Relaxed structures from a DFT study of interstitial O in a stack of monoclinic HfO2(001) between Ti3AlC(001) electrodes

They can include metastable forms and reference structures, such as a clean host or a free molecule. Learned potentials proposed many of the starting structures, and made any amorphous part.

A periodic cell (Al24C16Hf60O121Ti56, net moment 0.8 μB), relaxed in r2SCAN:
277
Lattice="11.465 0 0 0.1213 11.555 0 -0.1703 -0.0264 27.0617" pbc="T T T"
Ti 2.696 6.079 0.047
Al 8.42 8.846 0.041
Al 11.075 0.035 0.071
Al 2.574 8.783 0.201
Al 8.379 3.109 0.346
Al 5.495 5.86 0.328
Ti 6.858 10.326 1.734
Ti 4.006 1.542 1.824
Ti 1.155 1.619 1.844
Ti 1.157 4.457 1.88
C 2.515 0.133 1.964
C 8.257 0.126 2.038
Ti 6.838 1.575 2.041
C 5.443 3.026 2.014
Ti 3.952 4.377 2.009
Ti 9.813 7.311 1.959
Ti 7.007 7.447 2.011
C 5.491 8.806 1.986
C 11.226 8.792 2.035
Ti 4.069 10.237 1.981
Ti 9.738 10.185 1.99
Ti 9.763 1.531 2.105
C 11.168 3.016 2.054
C 2.604 5.895 2.116
C 8.331 5.912 2.11
Ti 1.144 7.302 2.076
Ti 1.163 10.266 2.096
Ti 6.877 4.487 2.205
Ti 9.807 4.516 2.178
Ti 4.084 7.312 2.179
Ti 8.16 0.034 4.111
Al 5.382 0.132 4.105
Al 11.128 0.137 4.105
Ti 2.591 0.238 4.071
Ti 5.334 2.926 4.141
Al 2.57 3.001 4.127
Ti 11.127 8.711 4.128
Al 2.627 8.79 4.119
Al 8.349 8.794 4.141
Ti 5.589 8.899 4.094
Al 8.3 3.004 4.166
Ti 11.296 3.057 4.151
Ti 2.518 5.776 4.187
Al 5.47 5.903 4.181
Al 11.203 5.9 4.197
Ti 8.401 6.014 4.227
Ti 1.178 10.248 6.046
Ti 9.725 1.54 6.132
Ti 4.048 7.341 6.148
C 2.524 0.126 6.166
C 8.258 0.118 6.191
C 5.439 2.999 6.249
C 11.152 3.009 6.246
Ti 6.885 4.453 6.202
C 5.486 8.793 6.176
C 11.21 8.786 6.23
Ti 9.748 10.187 6.186
Ti 4.105 10.279 6.204
Ti 6.792 1.503 6.279
Ti 1.161 1.618 6.281
Ti 3.969 4.414 6.28
Ti 9.776 4.491 6.267
C 2.593 5.906 6.292
Ti 1.128 7.31 6.286
Ti 6.96 7.398 6.305
Ti 3.982 1.552 6.382
C 8.316 5.909 6.395
Ti 9.762 7.357 6.427
Ti 6.92 10.239 6.378
Ti 1.148 4.45 6.454
Al 2.613 8.89 8.033
Al 11.08 0.052 8.073
Al 8.326 2.938 8.073
Al 5.446 5.877 8.116
Ti 2.305 0 8.27
Ti 8.325 0.197 8.3
Al 2.634 3.07 8.29
Ti 5.403 3.201 8.337
Al 11.142 5.87 8.273
Ti 5.423 8.62 8.262
Ti 11.366 8.977 8.348
Al 5.338 0.082 8.353
Ti 11.142 2.765 8.377
Ti 2.699 6.166 8.438
Al 8.448 8.954 8.433
Ti 8.334 5.535 8.555
O 3.57 3.214 9.924
O 10.3 5.853 9.946
O 2.463 0.715 10.023
O 5.765 8.283 10.138
O 8.031 0.905 10.164
O 0.246 2.379 10.341
O 11.291 8.598 10.265
O 5.272 11.486 10.296
O 7.581 4.816 10.525
O 2.572 6.73 10.457
Hf 6.405 6.426 10.883
Hf 1.814 8.531 10.882
Hf 4.036 1.556 11.022
Hf 10.924 4.122 10.957
Hf 7.759 2.822 11.104
Hf 8.828 10.904 11.109
Hf 0.834 0.642 11.24
Hf 3.186 4.936 11.213
Hf 10.126 7.371 11.345
Hf 5.418 9.779 11.379
O 5.812 2.503 11.498
O 8.111 7.244 11.641
O 10.386 0.103 11.731
O 1.208 4.694 11.7
O 3.48 9.407 11.681
O 5.078 5.372 12.082
O 9.605 3.09 12.151
O 7.327 10.046 12.244
O 2.722 0.766 12.44
O 0.544 7.607 12.407
O 1.229 10.173 12.475
O 3.524 3.169 12.553
O 10.379 5.59 12.575
O 5.825 7.852 12.645
O 8.09 0.908 12.657
O 9.69 8.788 12.873
O 0.463 1.662 13.043
O 7.372 3.839 13.056
O 2.851 6.057 13.128
O 5.081 10.841 13.167
Hf 5.403 3.542 13.441
Hf 9.947 1.232 13.522
Hf 0.851 5.829 13.547
Hf 7.697 8.192 13.492
Hf 3.059 10.46 13.53
Hf 9.064 4.548 13.884
Hf 4.517 6.849 13.914
Hf 11.455 9.177 13.892
Hf 6.877 11.509 13.94
Hf 2.215 2.223 13.977
O 5.786 1.731 14.257
O 1.272 4.004 14.328
O 8.207 6.391 14.273
O 3.556 8.624 14.29
O 10.562 11.007 14.34
O 9.978 2.877 14.844
O 5.436 5.153 14.819
O 0.889 7.467 14.939
O 7.771 9.803 14.872
O 3.08 0.508 14.975
O 8.453 0.796 15.202
O 3.874 3.104 15.178
O 10.796 5.418 15.174
O 6.242 7.737 15.198
O 1.633 10.03 15.167
O 8.046 4.258 15.713
O 10.323 8.813 15.658
O 1.116 1.898 15.771
O 3.543 6.566 15.802
O 5.883 11.212 15.805
Hf 4.756 1.418 16.144
Hf 0.204 3.73 16.132
Hf 7.122 6.057 16.126
Hf 9.458 10.657 16.128
Hf 2.553 8.336 16.151
Hf 8.506 2.44 16.529
Hf 3.948 4.722 16.543
Hf 10.859 7.048 16.547
Hf 1.609 0.098 16.588
Hf 6.291 9.365 16.559
O 6.497 2.16 16.897
O 1.939 4.456 16.907
O 4.282 9.102 16.907
O 8.85 6.715 16.955
O 11.19 11.304 16.959
O 10.387 2.701 17.471
O 5.841 5.029 17.485
O 1.283 7.317 17.535
O 8.187 9.64 17.52
O 3.51 0.393 17.557
O 8.793 0.553 17.786
O 4.228 2.849 17.792
O 11.143 5.173 17.801
O 6.588 7.488 17.805
O 2.026 9.779 17.832
O 8.129 3.487 18.349
O 1.233 1.107 18.403
O 3.583 5.692 18.419
O 10.482 8.122 18.351
O 5.918 10.339 18.421
Hf 6.128 3.143 18.742
Hf 10.68 0.824 18.753
Hf 1.575 5.434 18.767
Hf 8.477 7.778 18.775
Hf 3.92 10.067 18.792
Hf 2.973 1.806 19.195
Hf 9.85 4.17 19.159
Hf 5.311 6.461 19.172
Hf 0.744 8.749 19.202
Hf 7.654 11.081 19.183
O 1.974 3.578 19.516
O 4.317 8.231 19.545
O 6.6 1.336 19.55
O 11.327 10.585 19.623
O 9.024 6.023 19.653
O 10.731 2.492 20.039
O 6.223 4.775 20.115
O 1.634 7.069 20.134
O 3.854 0.123 20.162
O 8.547 9.401 20.157
O 9.215 0.403 20.381
O 4.659 2.71 20.394
O 0.098 5.013 20.45
O 6.99 7.35 20.422
O 2.422 9.623 20.541
O 8.751 3.839 20.951
O 4.299 6.156 21.014
O 11.108 8.4 21.005
O 6.6 10.787 21.012
O 1.899 1.463 21.057
Hf 0.945 3.289 21.348
Hf 5.503 0.999 21.376
Hf 7.882 5.659 21.429
Hf 3.347 7.915 21.432
Hf 10.26 10.276 21.403
Hf 9.162 2.039 21.742
Hf 4.807 4.333 21.788
Hf 0.179 6.624 21.822
Hf 7.081 8.977 21.832
Hf 2.427 11.224 21.908
O 2.748 3.915 22.116
O 5.055 8.715 22.204
O 7.217 1.62 22.261
O 0.48 10.874 22.384
O 11.058 2.271 22.515
O 9.685 5.962 22.496
O 6.622 4.672 22.711
O 2.043 6.83 22.668
O 4.205 0.013 22.785
O 9.027 9.195 22.756
O 9.531 0.194 22.944
O 4.983 2.47 23.026
O 7.37 7.175 23.015
O 0.485 4.705 23.149
O 2.802 9.286 23.293
O 8.772 3.132 23.619
O 4.349 5.414 23.584
O 11.273 7.745 23.615
O 6.743 10.104 23.669
O 1.892 0.747 23.811
Hf 2.45 4.857 23.91
Hf -0.112 0.835 23.97
Hf 9.264 7.354 24.061
Hf 4.769 9.708 24.064
Hf 6.899 2.509 24.179
Hf 10.235 4.286 24.315
Hf 3.729 1.496 24.367
Hf 8.626 10.643 24.379
Hf 6.12 6.018 24.472
Hf 1.566 8.098 24.509
O 5.331 7.988 24.929
O 7.788 0.811 25.023
O 2.775 3.215 25.049
O 8.214 5.855 25.015
O 11.122 2.6 25.055
O 6.121 4.066 25.198
O 2.21 6.358 25.191
O 10.576 11.203 25.337
O 8.98 8.836 25.407
O 4.038 11.228 25.393
O 5.425 1.625 25.506
Al 5.171 0.221 26.856
Ti 5.203 8.414 26.937
Ti 2.559 11.38 26.93
Ti 8.057 0.433 27.009
Al 2.459 3.019 26.954
Ti 10.897 3.027 26.968
Ti 5.513 3.142 26.953
Ti 8.14 5.732 27.037
Al 10.97 5.836 26.971
Ti 11.096 8.742 27.008

A periodic cell (Al24C16Hf60O121Ti56), relaxed in r2SCAN:
277
Lattice="11.465 0 0 0.1213 11.555 0 -0.1703 -0.0264 27.0617" pbc="T T T"
Ti 5.666 3.133 -0.003
Al 8.429 8.804 0.018
Al 11.242 11.518 0.03
Ti 2.719 6.071 0.06
Al 8.343 3.093 0.237
Al 5.551 5.8 0.221
Al 2.625 8.78 0.22
Ti 1.126 1.572 1.845
Ti 3.969 1.582 1.846
Ti 6.953 10.226 1.787
Ti 1.201 4.423 1.889
Ti 9.787 7.336 1.942
C 2.526 0.123 1.952
C 8.277 0.11 1.983
Ti 6.814 1.515 2.005
C 11.178 3.006 2.049
Ti 4.007 4.405 2.035
Ti 6.98 7.376 1.994
C 5.505 8.779 1.993
Ti 9.8 10.21 1.974
Ti 4.126 10.264 2.004
Ti 9.732 1.562 2.071
C 5.449 2.994 2.091
Ti 9.813 4.502 2.146
C 2.627 5.887 2.122
C 8.351 5.894 2.059
Ti 1.149 7.27 2.099
C 11.239 8.784 2.081
Ti 1.229 10.207 2.136
Ti 6.908 4.448 2.222
Ti 4.091 7.311 2.16
Ti 8.184 0.028 4.086
Al 5.406 0.108 4.112
Al 11.137 0.132 4.094
Ti 2.61 0.227 4.071
Al 2.578 2.99 4.132
Ti 11.297 3.045 4.147
Ti 11.139 8.683 4.148
Al 2.652 8.766 4.128
Al 8.362 8.78 4.125
Ti 5.609 8.865 4.103
Ti 5.347 2.9 4.176
Al 8.312 2.98 4.157
Ti 2.528 5.765 4.192
Al 5.48 5.888 4.181
Al 11.209 5.878 4.193
Ti 8.405 5.987 4.209
Ti 1.2 10.225 6.04
Ti 9.723 1.538 6.133
C 2.537 0.112 6.164
C 8.27 0.102 6.177
C 11.161 2.993 6.243
Ti 6.91 4.423 6.199
Ti 4.051 7.334 6.16
C 5.499 8.776 6.182
C 11.222 8.774 6.238
Ti 9.772 10.186 6.182
Ti 4.131 10.274 6.207
Ti 6.791 1.472 6.29
Ti 1.157 1.591 6.276
C 5.453 2.983 6.274
Ti 3.989 4.407 6.287
Ti 9.798 4.486 6.266
C 2.603 5.89 6.298
Ti 1.126 7.282 6.29
Ti 6.959 7.366 6.3
Ti 3.98 1.548 6.393
C 8.328 5.893 6.384
Ti 9.759 7.354 6.422
Ti 6.952 10.204 6.377
Ti 1.166 4.425 6.455
Al 2.625 8.877 8.03
Al 11.09 0.042 8.072
Al 8.337 2.924 8.076
Al 5.46 5.861 8.119
Ti 8.333 0.18 8.297
Al 2.64 3.055 8.296
Al 11.149 5.857 8.27
Ti 5.437 8.605 8.266
Ti 11.378 8.968 8.347
Ti 2.436 11.541 8.27
Al 5.349 0.065 8.354
Ti 11.152 2.756 8.376
Ti 5.408 3.189 8.352
Ti 2.709 6.152 8.441
Al 8.461 8.937 8.435
Ti 8.345 5.522 8.552
O 3.574 3.205 9.929
O 10.297 5.847 9.94
O 2.466 0.706 10.022
O 5.768 8.269 10.143
O 8.036 0.888 10.161
O 0.25 2.38 10.338
O 11.297 8.595 10.261
O 5.274 11.481 10.294
O 7.584 4.804 10.527
O 2.58 6.724 10.459
Hf 6.409 6.413 10.888
Hf 1.817 8.524 10.878
Hf 4.038 1.546 11.027
Hf 10.921 4.12 10.956
Hf 7.76 2.806 11.108
Hf 8.836 10.888 11.114
Hf 0.834 0.641 11.239
Hf 3.186 4.93 11.218
Hf 10.124 7.37 11.335
Hf 5.417 9.773 11.375
O 5.812 2.498 11.497
O 8.111 7.234 11.646
O 10.385 0.11 11.729
O 1.206 4.693 11.699
O 3.479 9.402 11.681
O 5.079 5.367 12.089
O 9.605 3.088 12.151
O 7.32 10.046 12.239
O 2.717 0.769 12.439
O 0.539 7.608 12.402
O 1.228 10.176 12.463
O 3.525 3.168 12.555
O 10.375 5.59 12.572
O 8.087 0.911 12.654
O 5.826 7.85 12.652
O 9.685 8.811 12.839
O 0.46 1.669 13.039
O 7.371 3.837 13.059
O 2.85 6.058 13.129
O 5.075 10.85 13.156
Hf 5.401 3.545 13.446
Hf 9.944 1.239 13.521
Hf 0.848 5.831 13.544
Hf 7.698 8.192 13.492
Hf 3.055 10.462 13.525
Hf 9.059 4.552 13.887
Hf 4.516 6.849 13.921
Hf 11.449 9.181 13.878
Hf 6.87 11.512 13.934
Hf 2.211 2.228 13.977
O 5.782 1.734 14.258
O 1.271 4.01 14.331
O 8.206 6.395 14.281
O 3.56 8.628 14.29
O 10.56 11.013 14.334
O 9.972 2.881 14.847
O 5.435 5.154 14.832
O 0.884 7.472 14.93
O 7.761 9.809 14.86
O 3.073 0.512 14.969
O 8.448 0.801 15.201
O 3.869 3.111 15.178
O 10.792 5.417 15.168
O 6.24 7.735 15.208
O 1.626 10.032 15.155
O 10.296 8.806 15.618
O 8.041 4.261 15.72
O 1.105 1.903 15.764
O 3.537 6.567 15.806
O 5.874 11.214 15.799
Hf 4.752 1.425 16.144
Hf 0.198 3.734 16.133
Hf 7.116 6.059 16.139
Hf 2.55 8.342 16.146
Hf 9.45 10.658 16.117
Hf 8.499 2.444 16.537
Hf 10.85 7.056 16.529
Hf 1.603 0.103 16.581
Hf 3.946 4.725 16.555
Hf 6.28 9.37 16.557
O 6.491 2.172 16.902
O 1.935 4.459 16.914
O 4.276 9.097 16.914
O 8.844 6.705 16.962
O 11.182 11.298 16.956
O 3.5 0.399 17.545
O 10.381 2.712 17.478
O 5.839 5.035 17.514
O 1.274 7.325 17.524
O 8.172 9.65 17.501
O 8.788 0.562 17.781
O 4.22 2.857 17.781
O 11.135 5.185 17.803
O 6.584 7.491 17.83
O 2.025 9.794 17.816
O 10.463 8.168 18.281
O 1.221 1.125 18.388
O 8.124 3.494 18.371
O 3.581 5.694 18.439
O 5.905 10.344 18.414
Hf 10.673 0.832 18.744
Hf 6.116 3.158 18.75
Hf 1.57 5.432 18.769
Hf 8.477 7.788 18.775
Hf 3.91 10.073 18.797
Hf 2.964 1.814 19.184
Hf 9.843 4.19 19.172
Hf 5.305 6.47 19.21
Hf 0.725 8.765 19.162
Hf 7.641 11.086 19.171
O 6.582 1.343 19.537
O 1.963 3.582 19.528
O 4.308 8.237 19.564
O 11.345 10.612 19.62
O 9.022 6.045 19.683
O 3.861 0.142 20.134
O 10.712 2.497 20.055
O 1.618 7.089 20.122
O 8.504 9.406 20.127
O 6.227 4.777 20.182
O 9.216 0.392 20.374
O 4.638 2.744 20.362
O 0.097 5.007 20.448
O 6.972 7.334 20.455
O 2.401 9.643 20.549
O 11.014 8.391 20.85
O 8.781 3.878 20.991
O 6.578 10.793 20.996
O 1.901 1.472 21.05
O 4.282 6.163 21.06
Hf 5.471 1.001 21.343
Hf 0.94 3.281 21.368
Hf 10.26 10.273 21.385
Hf 7.907 5.682 21.477
Hf 3.312 7.94 21.454
Hf 9.21 2.039 21.73
Hf 4.795 4.335 21.806
Hf 0.17 6.67 21.753
Hf 7.006 8.981 21.82
Hf 2.359 11.238 21.948
O 2.734 3.941 22.145
O 7.231 1.643 22.217
O 5.003 8.701 22.221
O 0.428 10.878 22.421
O 11.113 2.197 22.529
O 9.709 6.084 22.493
O 2.017 6.824 22.687
O 8.944 9.273 22.713
O 4.141 0.034 22.776
O 6.64 4.652 22.846
O 9.502 0.225 22.947
O 4.974 2.456 22.899
O 7.393 7.205 23.056
O 0.416 4.748 23.197
O 11.286 8.051 23.292
O 2.742 9.3 23.317
O 8.826 3.104 23.582
O 6.612 10.128 23.611
O 4.384 5.349 23.69
O 1.852 0.782 23.843
Hf 2.39 4.894 23.934
Hf 9.423 7.567 24.05
Hf 11.274 0.837 24.09
Hf 6.892 2.576 24.074
Hf 4.667 9.757 24.111
Hf 3.701 1.588 24.323
Hf 8.433 10.748 24.268
Hf 10.138 4.354 24.358
Hf 6.103 6.178 24.41
Hf 1.42 8.097 24.528
O 5.287 7.981 24.883
O 7.435 0.845 24.957
O 2.616 3.235 25.044
O 8.648 5.871 24.955
O 11.03 2.635 25.055
O 2.198 6.393 25.22
O 5.279 2.422 25.313
O 8.697 8.966 25.307
O 4.27 11.456 25.398
O 11.046 7.264 25.535
O 10.049 11.526 25.492
Ti 8.2 0.411 26.942
Ti 8.106 5.663 26.943
Ti 5.234 8.476 26.915
Ti 2.475 11.382 26.902
Al 5.167 0.024 27.016
Al 2.45 3.039 26.957
Ti 10.902 3.096 26.963
Al 11.017 5.878 27.026
Ti 11.167 8.621 27.05

A periodic cell (Al24C16Hf60O121Ti56, net moment 0.4 μB), relaxed in r2SCAN:
277
Lattice="11.465 0 0 0.1213 11.555 0 -0.1703 -0.0264 27.0617" pbc="T T T"
Ti 5.598 3.104 0.004
Ti 2.575 6.02 0.049
Al 8.381 8.835 0.019
Al 10.92 0.06 0.084
Al 8.261 3.085 0.23
Al 5.42 5.771 0.21
Al 2.535 8.751 0.317
Ti 1.037 1.571 1.837
Ti 3.874 1.557 1.849
Ti 6.831 10.22 1.814
Ti 1.083 4.411 1.877
Ti 9.7 7.297 1.935
C 2.423 0.113 1.969
C 8.171 0.102 2.032
Ti 6.714 1.511 2.013
Ti 3.891 4.386 2.031
Ti 1.036 7.267 2.026
Ti 6.888 7.364 1.99
C 5.401 8.759 2.019
C 11.125 8.766 2.049
Ti 4.001 10.232 2.006
Ti 9.669 10.18 2
Ti 9.625 1.544 2.069
C 5.34 2.985 2.093
C 11.075 2.988 2.054
Ti 9.714 4.481 2.123
C 2.509 5.871 2.116
C 8.252 5.875 2.082
Ti 3.998 7.275 2.127
Ti 1.081 10.236 2.125
Ti 6.8 4.439 2.232
Ti 8.075 0.015 4.107
Al 5.301 0.095 4.118
Al 11.033 0.13 4.101
Ti 2.504 0.213 4.074
Al 2.479 2.982 4.134
Ti 11.199 3.043 4.149
Al 2.549 8.745 4.113
Ti 11.051 8.668 4.132
Ti 5.507 8.845 4.109
Al 8.267 8.76 4.133
Ti 5.252 2.89 4.178
Al 8.222 2.97 4.165
Ti 2.427 5.762 4.182
Al 5.38 5.877 4.182
Al 11.115 5.87 4.18
Ti 8.315 5.971 4.214
Ti 1.107 10.215 6.042
Ti 9.64 1.523 6.141
C 2.446 0.1 6.169
C 8.183 0.089 6.188
C 11.073 2.984 6.247
Ti 6.813 4.417 6.195
Ti 3.962 7.32 6.162
C 5.407 8.765 6.187
C 11.133 8.76 6.233
Ti 9.685 10.171 6.176
Ti 4.038 10.26 6.205
Ti 6.705 1.462 6.289
Ti 1.072 1.585 6.28
C 5.363 2.971 6.276
Ti 3.9 4.399 6.282
Ti 9.707 4.472 6.277
C 2.514 5.879 6.29
Ti 1.04 7.273 6.295
Ti 6.868 7.354 6.301
Ti 3.892 1.536 6.388
C 8.239 5.881 6.379
Ti 9.674 7.337 6.426
Ti 6.86 10.193 6.375
Ti 1.077 4.417 6.457
Al 2.54 8.87 8.024
Al 11.014 0.029 8.079
Al 8.247 2.905 8.068
Al 5.376 5.847 8.135
Al 5.281 0.057 8.346
Ti 8.263 0.161 8.296
Al 2.564 3.053 8.299
Al 11.075 5.85 8.268
Ti 5.348 8.597 8.266
Ti 2.365 11.531 8.274
Ti 11.076 2.741 8.381
Ti 5.321 3.175 8.354
Ti 2.627 6.148 8.436
Al 8.382 8.927 8.423
Ti 11.291 8.958 8.354
Ti 8.24 5.497 8.54
O 3.563 3.202 9.909
O 2.461 0.709 10.017
O 10.353 5.849 9.975
O 5.732 8.27 10.136
O 8.026 0.921 10.156
O 0.239 2.365 10.334
O 11.274 8.62 10.284
O 5.266 11.48 10.295
O 7.596 4.833 10.525
O 2.556 6.73 10.455
Hf 6.414 6.437 10.884
Hf 1.816 8.543 10.869
Hf 4.043 1.552 11.014
Hf 10.956 4.116 10.967
Hf 7.768 2.837 11.097
Hf 8.839 10.922 11.091
Hf 0.845 0.637 11.243
Hf 3.208 4.944 11.199
Hf 10.144 7.361 11.355
Hf 5.437 9.777 11.376
O 5.82 2.516 11.48
O 8.128 7.258 11.633
O 10.396 0.109 11.73
O 1.24 4.681 11.707
O 3.492 9.41 11.675
O 5.098 5.377 12.088
O 9.619 3.096 12.153
O 7.352 10.049 12.237
O 2.738 0.767 12.435
O 0.568 7.61 12.407
O 3.544 3.171 12.543
O 1.243 10.18 12.468
O 8.107 0.917 12.649
O 10.409 5.586 12.587
O 5.848 7.858 12.643
O 9.714 8.768 12.899
O 0.483 1.671 13.042
O 7.39 3.849 13.054
O 2.879 6.062 13.126
O 5.106 10.841 13.164
Hf 5.421 3.551 13.434
Hf 9.965 1.24 13.516
Hf 0.882 5.835 13.546
Hf 7.724 8.199 13.491
Hf 3.082 10.464 13.52
Hf 9.088 4.549 13.882
Hf 4.545 6.852 13.912
Hf 0.017 9.179 13.888
Hf 6.903 11.513 13.931
Hf 2.241 2.231 13.97
O 5.811 1.735 14.242
O 1.304 4.011 14.329
O 8.236 6.395 14.27
O 3.586 8.628 14.282
O 10.589 11.012 14.332
O 10.012 2.885 14.845
O 5.471 5.161 14.826
O 0.927 7.475 14.939
O 7.806 9.812 14.869
O 3.115 0.518 14.966
O 8.485 0.808 15.194
O 3.908 3.119 15.165
O 10.833 5.427 15.177
O 6.279 7.747 15.195
O 1.666 10.042 15.157
O 8.083 4.268 15.715
O 10.367 8.825 15.667
O 1.156 1.912 15.771
O 3.585 6.579 15.808
O 5.925 11.225 15.803
Hf 4.797 1.432 16.129
Hf 0.246 3.743 16.131
Hf 7.162 6.068 16.122
Hf 2.594 8.35 16.141
Hf 9.499 10.67 16.119
Hf 8.551 2.45 16.525
Hf 3.993 4.732 16.543
Hf 10.905 7.056 16.544
Hf 1.652 0.108 16.578
Hf 6.337 9.375 16.553
O 6.54 2.181 16.884
O 1.985 4.475 16.903
O 4.326 9.123 16.891
O 11.233 11.321 16.95
O 8.894 6.718 16.955
O 3.556 0.403 17.545
O 10.434 2.713 17.474
O 5.892 5.038 17.501
O 1.334 7.327 17.532
O 8.236 9.649 17.515
O 8.841 0.568 17.776
O 4.271 2.861 17.768
O 11.191 5.186 17.802
O 6.632 7.496 17.799
O 2.068 9.791 17.812
O 8.18 3.504 18.349
O 1.283 1.118 18.402
O 3.641 5.692 18.435
O 10.533 8.125 18.351
O 5.97 10.346 18.419
Hf 10.732 0.838 18.743
Hf 6.175 3.166 18.727
Hf 1.628 5.456 18.761
Hf 8.527 7.783 18.767
Hf 3.967 10.086 18.77
Hf 3.027 1.825 19.177
Hf 9.9 4.184 19.159
Hf 5.373 6.471 19.182
Hf 0.797 8.764 19.19
Hf 7.71 11.094 19.169
O 6.652 1.352 19.519
O 2.029 3.595 19.511
O 4.37 8.237 19.516
O 11.383 10.597 19.611
O 9.082 6.037 19.671
O 10.787 2.506 20.045
O 3.919 0.147 20.14
O 1.692 7.087 20.127
O 8.612 9.412 20.145
O 6.297 4.782 20.16
O 4.709 2.75 20.348
O 9.278 0.414 20.371
O 7.052 7.357 20.401
O 0.161 5.033 20.45
O 2.486 9.654 20.498
O 8.811 3.859 20.952
O 11.17 8.419 21.001
O 6.684 10.82 21.004
O 1.983 1.496 21.064
O 4.389 6.184 21.055
Hf 5.564 1.027 21.331
Hf 1.035 3.319 21.347
Hf 7.936 5.662 21.439
Hf 3.434 7.96 21.405
Hf 10.324 10.297 21.399
Hf 9.263 2.058 21.725
Hf 4.869 4.333 21.803
Hf 0.237 6.644 21.805
Hf 7.17 9 21.797
Hf 2.501 11.237 21.892
O 2.817 3.975 22.137
O 7.302 1.656 22.224
O 5.153 8.746 22.154
O 0.548 10.884 22.374
O 11.159 2.308 22.525
O 9.747 5.981 22.494
O 2.117 6.884 22.651
O 4.274 0.041 22.751
O 6.691 4.655 22.836
O 9.107 9.234 22.759
O 9.601 0.243 22.947
O 5.041 2.461 22.901
O 7.44 7.211 22.966
O 0.569 4.757 23.141
O 2.917 9.333 23.192
O 8.875 3.154 23.577
O 11.33 7.797 23.613
O 6.839 10.083 23.646
O 4.439 5.334 23.667
O 1.968 0.722 23.827
Hf -0.034 0.847 23.97
Hf 2.5 4.903 23.959
Hf 4.889 9.8 24.021
Hf 6.988 2.549 24.097
Hf 9.313 7.367 24.068
Hf 3.793 1.561 24.337
Hf 10.35 4.277 24.277
Hf 6.128 6.203 24.438
Hf 1.641 8.172 24.378
Hf 8.701 10.681 24.391
O 5.294 8.021 24.878
O 7.64 0.811 24.955
O 2.668 3.207 25.018
O 8.137 6.014 25.039
O 11.147 2.575 25.068
O 2.305 6.483 25.193
O 5.368 2.348 25.314
O 10.632 11.205 25.312
O 4.361 11.378 25.345
O 9.063 8.862 25.419
O 1.706 9.581 25.786
Al 2.383 3 26.944
Al 10.868 5.827 26.928
Ti 2.332 11.308 26.946
Ti 7.861 0.366 26.994
Ti 10.846 3.015 26.968
Ti 7.957 5.672 26.986
Ti 5.227 8.452 26.958
Ti 11.025 8.776 27.041
Al 5.013 -0.015 27.054
